Crystal record: FeCuS3 (R-3)

FeCuS3 was built from FeCuO3 (R-3; itself a constructed crystal) by replacing O by S.

PBEsol: plane-wave DFT (our DFT code), gave the structure
HSE06: hybrid DFT (our DFT code), at the PBEsol geometry
r2SCAN: meta-GGA DFT (GPAW), at the PBEsol geometry

Computing times, on virtual CPUs of a shared AMD EPYC server
Method | k-points | One run
PBEsol (our DFT code) | 7×7×7 | 1.9 min on 1 CPU
r2SCAN (GPAW) | 7×7×7 | not given
HSEsol (our DFT code) | 4×4×4 | 2.8 min on 2 CPUs
HSE06 (our DFT code) | 7×7×7 | 3.5 min on 12 CPUs
One run is the wall time to compute the 10-atom cell from scratch, at fixed geometry with those k-points, plus any analysis of its bands, orbitals and charges, which differs between methods.

The formation energy's elemental references include the S8 molecule. HSE06 tends to make a metal's bands too wide and its moments too large, so a GGA is often nearer to measurement. The density of states is a broadened average over interpolated bands, and can be 20% or more from the value at the Fermi level itself. Bulk FeCuS3 was computed with one antiparallel order, which can lower its symmetry. At its relaxed geometry under PBEsol, the parallel order ends within 15 meV per magnetic atom, so the true order is left open.

data_FeCuS3
_symmetry_space_group_name_H-M 'R-3'
_symmetry_Int_Tables_number 148
_cell_length_a 5.79
_cell_length_b 5.79
_cell_length_c 15.214
_cell_angle_alpha 90
_cell_angle_beta 90
_cell_angle_gamma 120
loop_
_atom_site_label
_atom_site_fract_x
_atom_site_fract_y
_atom_site_fract_z
S1 0.3708 0.0171 0.0798
Fe1 0 0 0.3467
Cu1 0 0 0.1394

Formation energy (eV/atom): PBEsol gives −0.319
Volume per atom (Å³): PBEsol gives 14.73
Density of states at E_F (states/eV per atom): PBEsol gives 0.85, HSE06 gives 0.40, r2SCAN gives 0.56

It has no band gap in PBEsol, and the states at the Fermi level are mainly Fe d and S p. It has none in HSE06 either. The hybrid HSE06 in the program VASP has no result, as it failed a test of convergence. PBEsol+DMFT in the program w2dynamics has no result, as it moved more charge than its fixed density allows.